Relaxed structures: MgSn2Br6

One point defect at a time was put into MgSn2Br6: Br vacancy; Sn vacancy; Mg-on-Sn antisite. The perfect cell has 27 atoms. Its lattice was held, and the atoms relaxed.

A neutral Br vacancy in MgSn2Br6 (P-31m), 27-atom cell, spin-polarized, relaxed in PBEsol (VASP):
26
Lattice="-3.556 6.1592 6.2941 -3.556 -6.1592 6.2941 7.1121 0 6.2941" pbc="T T T"
Br -2.264 0.092 4.83
Br 1.052 2.007 4.83
Br 1.17 -2.027 4.9
Br -2.306 3.994 4.919
Br -2.515 -4.178 4.962
Br 4.876 0.089 4.962
Mg -0.005 0.008 6.274
Br -1.158 -1.934 7.758
Br 2.254 0.035 7.758
Br -1.135 1.966 7.871
Sn -3.856 -2.305 9.171
Sn 3.924 2.187 9.171
Sn -0.054 -4.055 9.412
Sn 3.538 -1.98 9.412
Sn -3.546 1.985 9.554
Sn 0.054 4.064 9.554
Br -2.329 -0.099 11.097
Br 1.25 1.968 11.097
Br 1.139 -1.972 11.169
Mg -0.05 0.087 12.474
Br -1.154 1.999 14.045
Br -1.079 -1.908 14.097
Br -4.987 0.029 14.111
Br 2.192 -0.02 14.097
Br 2.469 4.333 14.111
Mg 0.102 -0.176 18.687

A neutral Sn vacancy in MgSn2Br6 (P-31m), 27-atom cell, relaxed in PBEsol (VASP):
{"group": "C2", "cell": {"a": 14.458, "b": 12.318, "c": 9.497, "beta": 102.04}, "sites": [["Br", "4c", 0.0251, 0.6868, 0.313], ["Br", "4c", 0.0266, 0.9951, 0.3086], ["Br", "4c", 0.0543, 0.3534, 0.3212], ["Br", "4c", 0.1207, 0.1453, 0.0195], ["Br", "4c", 0.1374, 0.5044, 0.047], ["Br", "4c", 0.1412, 0.8372, 0.0429], ["Br", "4c", 0.1807, 0.8359, 0.6109], ["Br", "4c", 0.1951, 0.5005, 0.626], ["Br", "4c", 0.1975, 0.1557, 0.6265], ["Mg", "2a", 0, 0.975, 0], ["Mg", "4c", 0.1566, 0.5284, 0.3338], ["Sn", "2b", 0, 0.8537, 0.5], ["Sn", "4c", 0.1432, 0.3221, 0.7945], ["Sn", "4c", 0.1801, 0.6627, 0.8548]]}

A neutral Mg-on-Sn antisite in MgSn2Br6 (P-31m), 27-atom cell, relaxed in PBEsol (VASP):
{"group": "R32", "cell": {"a": 12.318, "c": 18.882}, "sites": [["Br", "18f", 0.0973, 0.2068, 0.5833], ["Br", "18f", 0.1022, 0.542, 0.5918], ["Br", "18f", 0.1044, 0.2258, 0.2559], ["Mg", "3b", 0, 0, 0.5], ["Mg", "9d", 0, 0.3363, 0], ["Sn", "6c", 0, 0, 0.161], ["Sn", "9e", 0, 0.6763, 0.5]]}
